Relaxed crystal structures

PdSe2O5 (C2/c), relaxed in r2SCAN+rVV10:
{"group": "C2/c", "cell": {"a": 12.172, "b": 5.598, "c": 7.065, "beta": 107.59}, "sites": [["Pd", "4a", 0, 0, 0], ["Se", "8f", 0.1397, 0.4115, 0.3208], ["O", "4e", 0, 0.5508, 0.25], ["O", "8f", 0.1296, 0.2299, 0.1266], ["O", "8f", 0.1293, 0.2313, 0.5076]]}

PdB2O4 (I-42d), relaxed in r2SCAN+rVV10:
{"group": "I-42d", "cell": {"a": 11.661, "c": 5.693}, "sites": [["Pd", "4b", 0, 0, 0.5], ["Pd", "8d", 0.0805, 0.25, 0.125], ["B", "16e", 0.1844, 0.1483, 0.6965], ["B", "8d", 0.5011, 0.25, 0.125], ["O", "16e", 0.1622, 0.0702, 0.4972], ["O", "8d", 0.2513, 0.25, 0.125], ["O", "8d", 0.9109, 0.25, 0.125], ["O", "16e", 0.0733, 0.187, 0.7918]]}

BaNd2PdO5 (P4/mbm), relaxed in r2SCAN+rVV10:
{"group": "P4/mbm", "cell": {"a": 6.735, "c": 5.899}, "sites": [["Ba", "2a", 0, 0, 0], ["Nd", "4h", 0.172, 0.672, 0.5], ["Pd", "2d", 0, 0.5, 0], ["O", "2b", 0, 0, 0.5], ["O", "8k", 0.3587, 0.8587, 0.2495]]}

PdSiB2O6 (I-42d), relaxed in r2SCAN+rVV10:
{"group": "I-42d", "cell": {"a": 12.021, "c": 5.911}, "sites": [["Pd", "8d", 0.0813, 0.25, 0.125], ["B", "16e", 0.188, 0.1491, 0.701], ["Si", "8d", 0.5067, 0.25, 0.125], ["O", "16e", 0.162, 0.0782, 0.5155], ["O", "8d", 0.2493, 0.25, 0.125], ["O", "8d", 0.9102, 0.25, 0.125], ["O", "16e", 0.0797, 0.1878, 0.8032]]}

Mg2PdO4 (P4122), relaxed in r2SCAN+rVV10:
{"group": "P4_122", "cell": {"a": 5.99, "c": 8.426}, "sites": [["Mg", "4a", 0, 0.2434, 0], ["Pd", "4b", 0.5, 0.2469, 0], ["Mg", "4c", 0.2507, 0.2507, 0.375], ["O", "8d", 0.9803, 0.7416, 0.2555], ["O", "8d", 0.5201, 0.2539, 0.2373]]}

Ca3Pd3(BO3)4 (I-43d), relaxed in r2SCAN+rVV10:
{"group": "I-43d", "cell": {"a": 10.382}, "sites": [["Pd", "12a", 0.375, 0, 0.25], ["Ca", "12b", 0.875, 0, 0.25], ["B", "16c", 0.0322, 0.0322, 0.0322], ["O", "48e", 0.118, 0.0598, 0.9344]]}

PdS2O7 (Cmcm), relaxed in r2SCAN+rVV10:
{"group": "Cmcm", "cell": {"a": 11.937, "b": 6.989, "c": 6.14}, "sites": [["Pd", "4a", 0, 0, 0], ["S", "8g", 0.1202, 0.3188, 0.25], ["O", "4c", 0, 0.4345, 0.25], ["O", "8g", 0.2022, 0.4638, 0.25], ["O", "16h", 0.1178, 0.2025, 0.0485]]}
